Relaxed point defects in AsZnNi (F-43m)

Each is one defect in a periodic cell, named by the atoms that it adds and removes. Nearby atoms may have rearranged, and its site needn't be the most stable one. Unless it was free, the lattice is the bulk crystal's, which may come from another functional.

One interstitial H atom (As16HNi16Zn16), relaxed in r2SCAN with the lattice free:
49
Lattice="-5.665 5.6547 5.5868 -5.6407 -5.6407 5.5972 5.6304 5.6304 5.5765" pbc="T T T"
Zn -2.816 2.789 2.783
As -0.002 2.8 2.787
Ni -1.404 1.405 4.206
Ni 1.392 4.197 4.201
Zn -2.83 -0.001 5.59
As -2.842 2.806 5.578
Zn 0.006 2.795 5.628
As -0.017 5.629 5.573
Ni -1.471 4.256 6.939
Ni -4.255 1.404 6.974
Ni -7.034 4.281 6.954
Ni 1.384 7.035 6.964
As -8.405 -0.118 8.397
Zn -5.629 -0.031 8.372
As -2.852 -0.018 8.374
As -5.646 2.825 8.372
Zn -2.871 2.834 8.37
As -0.138 2.886 8.387
Zn -8.358 2.957 8.414
As -2.86 5.648 8.374
As 2.805 5.645 8.362
Zn -5.651 5.664 8.391
Zn -0.051 5.662 8.362
As -0.038 8.439 8.364
Zn -2.857 8.459 8.383
Ni 1.375 4.26 9.749
Ni 1.387 9.84 9.748
Ni -7.031 1.395 9.759
Ni -1.451 1.407 9.759
Ni -4.255 4.246 9.793
Ni -1.463 7.042 9.788
Zn -8.501 0.033 11.148
As -8.491 2.824 11.143
Zn 0.013 2.79 11.138
Zn -2.84 -0.009 11.168
Zn -5.662 2.82 11.177
As -2.855 2.808 11.165
As -5.666 5.649 11.194
As -0.031 5.634 11.16
Zn -2.866 5.656 11.215
As -2.85 8.465 11.189
Zn -0.028 8.451 11.158
Ni -1.404 4.179 12.526
Ni -9.896 1.419 12.562
Ni -7.106 4.209 12.556
Ni -4.275 7.04 12.705
Zn -5.74 5.575 13.992
H -4.009 7.306 14.128
As -5.669 5.646 16.726
